Relaxed structures from a DFT study of BMe3 adsorbed on Ru(0001), with a quarter layer of O in hcp hollows (2×2)

They can include metastable forms and reference structures, such as a clean host or a free molecule. Learned potentials proposed many of the starting structures, and made any amorphous part.

A slab (BC3H9O4Ru64), relaxed in r2SCAN+rVV10 with the first 32 atoms held:
81
Lattice="10.788 0 0 -5.394 9.3427 0 0 0 28" pbc="T T F"
Ru 0 1.557 5
Ru 2.697 1.557 5
Ru 5.394 1.557 5
Ru 8.091 1.557 5
Ru -1.349 3.893 5
Ru 1.349 3.893 5
Ru 4.045 3.893 5
Ru 6.743 3.893 5
Ru -2.697 6.229 5
Ru 0 6.229 5
Ru 2.697 6.229 5
Ru 5.394 6.229 5
Ru -4.045 8.564 5
Ru -1.349 8.564 5
Ru 1.349 8.564 5
Ru 4.045 8.564 5
Ru 1.349 0.779 7.126
Ru 4.045 0.779 7.126
Ru 6.743 0.779 7.126
Ru 9.44 0.779 7.126
Ru 0 3.114 7.126
Ru 2.697 3.114 7.126
Ru 5.394 3.114 7.126
Ru 8.091 3.114 7.126
Ru -1.349 5.45 7.126
Ru 1.349 5.45 7.126
Ru 4.045 5.45 7.126
Ru 6.743 5.45 7.126
Ru -2.697 7.786 7.126
Ru 0 7.786 7.126
Ru 2.697 7.786 7.126
Ru 5.394 7.786 7.126
Ru 0.007 1.554 9.215
Ru 5.401 1.553 9.215
Ru -2.689 6.225 9.213
Ru 2.703 6.225 9.215
Ru 2.7 1.528 9.272
Ru 8.095 1.527 9.272
Ru -1.319 3.904 9.274
Ru 1.324 3.906 9.275
Ru 4.072 3.904 9.274
Ru 6.719 3.909 9.267
Ru 0.006 6.198 9.275
Ru 5.4 6.2 9.271
Ru -4.017 8.574 9.271
Ru -1.373 8.578 9.268
Ru 1.377 8.576 9.272
Ru 4.019 8.579 9.269
Ru 3.972 0.725 11.35
Ru 2.701 3.114 11.302
Ru 8.09 3.114 11.266
Ru 5.41 3.206 11.347
Ru 0 7.787 11.267
Ru 5.393 7.787 11.265
Ru 1.427 0.718 11.354
Ru 6.824 0.731 11.367
Ru 9.36 0.735 11.363
Ru -0.009 3.201 11.36
Ru -1.264 5.402 11.365
Ru 1.27 5.412 11.36
Ru 4.138 5.415 11.356
Ru 6.669 5.408 11.362
Ru -2.697 7.872 11.361
Ru 2.695 7.876 11.364
O 0.008 1.551 12.491
O 5.384 1.564 12.496
O -2.69 6.226 12.496
O 2.707 6.225 12.493
H 3.275 3.519 13.189
H 2.007 2.299 13.793
C 2.845 2.945 14.061
H 3.415 0.121 14.421
H 5.41 4.044 14.619
B 4.085 2.226 14.746
H 2.456 3.773 14.665
H 6.258 2.562 15.123
C 3.964 0.721 15.155
C 5.311 3.104 15.17
H 4.916 0.234 15.375
H 3.359 0.677 16.072
H 5.171 3.376 16.226

A slab (BC3H9O4Ru64), relaxed in r2SCAN+rVV10 with the first 32 atoms held:
81
Lattice="10.788 0 0 -5.394 9.3427 0 0 0 28" pbc="T T F"
Ru 0 1.557 5
Ru 2.697 1.557 5
Ru 5.394 1.557 5
Ru 8.091 1.557 5
Ru -1.349 3.893 5
Ru 1.349 3.893 5
Ru 4.045 3.893 5
Ru 6.743 3.893 5
Ru -2.697 6.229 5
Ru 0 6.229 5
Ru 2.697 6.229 5
Ru 5.394 6.229 5
Ru -4.045 8.564 5
Ru -1.349 8.564 5
Ru 1.349 8.564 5
Ru 4.045 8.564 5
Ru 1.349 0.779 7.126
Ru 4.045 0.779 7.126
Ru 6.743 0.779 7.126
Ru 9.44 0.779 7.126
Ru 0 3.114 7.126
Ru 2.697 3.114 7.126
Ru 5.394 3.114 7.126
Ru 8.091 3.114 7.126
Ru -1.349 5.45 7.126
Ru 1.349 5.45 7.126
Ru 4.045 5.45 7.126
Ru 6.743 5.45 7.126
Ru -2.697 7.786 7.126
Ru 0 7.786 7.126
Ru 2.697 7.786 7.126
Ru 5.394 7.786 7.126
Ru 0.005 1.553 9.223
Ru 5.403 1.554 9.216
Ru -2.693 6.223 9.213
Ru 2.705 6.226 9.215
Ru 2.707 1.531 9.264
Ru 8.099 1.527 9.271
Ru -1.327 3.906 9.263
Ru 1.327 3.91 9.265
Ru 4.068 3.901 9.287
Ru 6.714 3.906 9.276
Ru 0.005 6.201 9.27
Ru 5.396 6.197 9.279
Ru -4.019 8.568 9.264
Ru -1.373 8.577 9.267
Ru 1.379 8.576 9.275
Ru 4.021 8.581 9.268
Ru 1.444 0.71 11.331
Ru 2.673 3.104 11.302
Ru 8.096 3.111 11.269
Ru -0.011 3.22 11.33
Ru 0.002 7.788 11.266
Ru 5.393 7.793 11.27
Ru 3.977 0.725 11.352
Ru 6.834 0.731 11.367
Ru 9.368 0.736 11.372
Ru 5.398 3.201 11.366
Ru -1.266 5.405 11.357
Ru 1.267 5.418 11.355
Ru 4.13 5.404 11.368
Ru 6.665 5.406 11.366
Ru -2.697 7.872 11.358
Ru 2.701 7.88 11.366
O 5.4 1.545 12.484
O -2.687 6.228 12.488
O 2.695 6.231 12.486
O 0.063 1.582 12.552
H 2.068 3.238 13.307
H 2.734 1.628 13.852
B 0.447 1.834 14.124
C 1.982 2.396 14.062
H -0.507 3.907 14.16
H -4.408 8.983 14.309
H 9.126 2.589 14.42
C -0.634 2.918 14.622
H 4.695 9.333 14.737
C 0.326 0.376 14.791
H 2.288 2.894 14.989
H -0.559 3.067 15.704
H 0.603 0.4 15.849

A slab (BC3H9O4Ru64), relaxed in r2SCAN+rVV10 with the first 32 atoms held:
81
Lattice="10.788 0 0 -5.394 9.3427 0 0 0 28" pbc="T T F"
Ru 0 1.557 5
Ru 2.697 1.557 5
Ru 5.394 1.557 5
Ru 8.091 1.557 5
Ru -1.349 3.893 5
Ru 1.349 3.893 5
Ru 4.045 3.893 5
Ru 6.743 3.893 5
Ru -2.697 6.229 5
Ru 0 6.229 5
Ru 2.697 6.229 5
Ru 5.394 6.229 5
Ru -4.045 8.564 5
Ru -1.349 8.564 5
Ru 1.349 8.564 5
Ru 4.045 8.564 5
Ru 1.349 0.779 7.126
Ru 4.045 0.779 7.126
Ru 6.743 0.779 7.126
Ru 9.44 0.779 7.126
Ru 0 3.114 7.126
Ru 2.697 3.114 7.126
Ru 5.394 3.114 7.126
Ru 8.091 3.114 7.126
Ru -1.349 5.45 7.126
Ru 1.349 5.45 7.126
Ru 4.045 5.45 7.126
Ru 6.743 5.45 7.126
Ru -2.697 7.786 7.126
Ru 0 7.786 7.126
Ru 2.697 7.786 7.126
Ru 5.394 7.786 7.126
Ru 0.008 1.553 9.215
Ru 5.4 1.554 9.214
Ru -2.69 6.224 9.215
Ru 2.704 6.224 9.214
Ru 2.702 1.529 9.273
Ru 8.095 1.528 9.271
Ru -1.319 3.903 9.271
Ru 1.323 3.907 9.269
Ru 4.074 3.904 9.275
Ru 6.716 3.909 9.27
Ru 0.005 6.198 9.271
Ru 5.4 6.2 9.276
Ru -4.018 8.573 9.274
Ru -1.374 8.579 9.268
Ru 1.377 8.575 9.272
Ru 4.021 8.578 9.273
Ru 9.355 0.749 11.349
Ru 2.695 3.115 11.267
Ru 8.091 3.115 11.265
Ru -0.001 7.785 11.265
Ru 5.393 7.788 11.304
Ru 1.44 0.738 11.355
Ru 3.971 0.736 11.361
Ru 6.826 0.731 11.363
Ru 0 3.201 11.365
Ru 5.394 3.201 11.364
Ru -1.262 5.399 11.364
Ru 1.272 5.405 11.363
Ru 4.126 5.394 11.36
Ru 6.672 5.396 11.357
Ru -2.683 7.874 11.352
Ru 2.683 7.873 11.355
O 0.006 1.543 12.497
O 5.4 1.553 12.496
O -2.69 6.227 12.491
O 2.703 6.227 12.492
H 4.784 8.23 13.164
H 6.37 7.438 13.745
C 5.414 7.877 14.036
H 2.252 0.34 14.377
H 4.774 7.108 14.479
H 9.486 1.503 14.939
B -5.268 9.214 14.882
C 1.533 0.476 15.192
H 3.294 9.303 15.275
C 9.606 0.53 15.431
H 1.522 1.526 15.491
H -3.45 9.249 16.038
H 9.699 0.764 16.497

A slab (BC3H9O4Ru64), relaxed in rev-vdW-DF2 with the first 32 atoms held:
81
Lattice="10.8452 0 0 -5.4226 9.3922 0 0 0 28.1484" pbc="T T F"
Ru 0 1.565 5.027
Ru 2.711 1.565 5.027
Ru 5.423 1.565 5.027
Ru 8.134 1.565 5.027
Ru -1.356 3.914 5.027
Ru 1.356 3.914 5.027
Ru 4.066 3.914 5.027
Ru 6.779 3.914 5.027
Ru -2.711 6.262 5.027
Ru 0 6.262 5.027
Ru 2.711 6.262 5.027
Ru 5.423 6.262 5.027
Ru -4.066 8.609 5.027
Ru -1.356 8.609 5.027
Ru 1.356 8.609 5.027
Ru 4.066 8.609 5.027
Ru 1.356 0.783 7.164
Ru 4.066 0.783 7.164
Ru 6.779 0.783 7.164
Ru 9.49 0.783 7.164
Ru 0 3.131 7.164
Ru 2.711 3.131 7.164
Ru 5.423 3.131 7.164
Ru 8.134 3.131 7.164
Ru -1.356 5.479 7.164
Ru 1.356 5.479 7.164
Ru 4.066 5.479 7.164
Ru 6.779 5.479 7.164
Ru -2.711 7.827 7.164
Ru 0 7.827 7.164
Ru 2.711 7.827 7.164
Ru 5.423 7.827 7.164
Ru 2.72 1.54 9.315
Ru 8.141 1.538 9.318
Ru 0.005 1.561 9.272
Ru 5.43 1.562 9.267
Ru -1.336 3.927 9.31
Ru 1.336 3.93 9.309
Ru 4.088 3.922 9.334
Ru 6.751 3.926 9.322
Ru 0.003 6.236 9.318
Ru 5.424 6.232 9.325
Ru -2.707 6.257 9.264
Ru 2.719 6.259 9.267
Ru -4.043 8.613 9.309
Ru -1.378 8.623 9.314
Ru 1.384 8.622 9.322
Ru 4.045 8.625 9.315
Ru 8.139 3.128 11.33
Ru 0.001 7.829 11.328
Ru 5.422 7.834 11.33
Ru 1.446 0.717 11.391
Ru 3.998 0.73 11.415
Ru 6.869 0.735 11.427
Ru 9.424 0.746 11.432
Ru 2.69 3.117 11.362
Ru -0.011 3.229 11.386
Ru 5.426 3.215 11.425
Ru -1.273 5.431 11.419
Ru 1.277 5.448 11.413
Ru 4.152 5.434 11.427
Ru 6.703 5.436 11.425
Ru -2.712 7.909 11.415
Ru 2.714 7.92 11.426
O 0.061 1.598 12.632
O 5.43 1.552 12.552
O -2.7 6.26 12.554
O 2.712 6.263 12.551
H 2.464 2.55 13.373
H 1.385 3.91 13.973
B 0.46 1.797 14.209
C 1.697 2.869 14.16
H -3.609 9.338 14.245
H -1.207 3.338 14.401
H 5.509 8.968 14.513
C 0.881 0.321 14.709
H 9.129 1.682 14.842
C -0.876 2.399 14.885
H 2.302 2.872 15.083
H 1.051 0.323 15.8
H -0.706 2.633 15.949

A slab (BC3H9O4Ru64), relaxed in vdW-DF2 with the first 32 atoms held:
81
Lattice="11.1785 0 0 -5.5893 9.6809 0 0 0 29.0136" pbc="T T F"
Ru 0 1.613 5.181
Ru 2.795 1.613 5.181
Ru 5.589 1.613 5.181
Ru 8.384 1.613 5.181
Ru -1.398 4.034 5.181
Ru 1.398 4.034 5.181
Ru 4.191 4.034 5.181
Ru 6.987 4.034 5.181
Ru -2.795 6.455 5.181
Ru 0 6.455 5.181
Ru 2.795 6.455 5.181
Ru 5.589 6.455 5.181
Ru -4.191 8.874 5.181
Ru -1.398 8.874 5.181
Ru 1.398 8.874 5.181
Ru 4.191 8.874 5.181
Ru 1.398 0.807 7.384
Ru 4.191 0.807 7.384
Ru 6.987 0.807 7.384
Ru 9.782 0.807 7.384
Ru 0 3.227 7.384
Ru 2.795 3.227 7.384
Ru 5.589 3.227 7.384
Ru 8.384 3.227 7.384
Ru -1.398 5.647 7.384
Ru 1.398 5.647 7.384
Ru 4.191 5.647 7.384
Ru 6.987 5.647 7.384
Ru -2.795 8.068 7.384
Ru 0 8.068 7.384
Ru 2.795 8.068 7.384
Ru 5.589 8.068 7.384
Ru 0.006 1.61 9.543
Ru 5.595 1.611 9.543
Ru -2.789 6.451 9.543
Ru 2.801 6.451 9.543
Ru 2.8 1.581 9.609
Ru 8.387 1.581 9.608
Ru -1.367 4.048 9.608
Ru 4.223 4.047 9.612
Ru 1.369 4.052 9.604
Ru 6.957 4.051 9.607
Ru 0.004 6.421 9.61
Ru 5.593 6.421 9.612
Ru -4.161 8.886 9.608
Ru -1.427 8.892 9.606
Ru 1.428 8.887 9.61
Ru 4.162 8.891 9.604
Ru 2.791 3.227 11.671
Ru 8.383 3.228 11.67
Ru -0.002 8.069 11.67
Ru 5.587 8.071 11.671
Ru 1.498 0.749 11.772
Ru 4.103 0.756 11.779
Ru 7.084 0.751 11.78
Ru 9.69 0.755 11.771
Ru -0.001 3.333 11.769
Ru 5.588 3.329 11.78
Ru -1.3 5.591 11.78
Ru 1.308 5.598 11.778
Ru 4.289 5.591 11.781
Ru 6.898 5.597 11.78
Ru -2.795 8.17 11.779
Ru 2.794 8.171 11.779
O 0.008 1.611 12.897
O 5.596 1.609 12.901
O -2.787 6.451 12.901
O 2.8 6.45 12.901
H 2.197 2.229 15.017
H -1.519 3.23 15.071
H 1.115 3.639 15.141
H 5.065 9.187 15.107
H 8.986 1.587 15.211
H -4.351 9.426 15.194
B 0.057 1.659 15.461
C 1.31 2.63 15.521
C 0.273 0.093 15.577
C 9.772 2.26 15.569
H 9.558 2.444 16.633
H 1.597 2.75 16.576
H -5.338 9.506 16.644
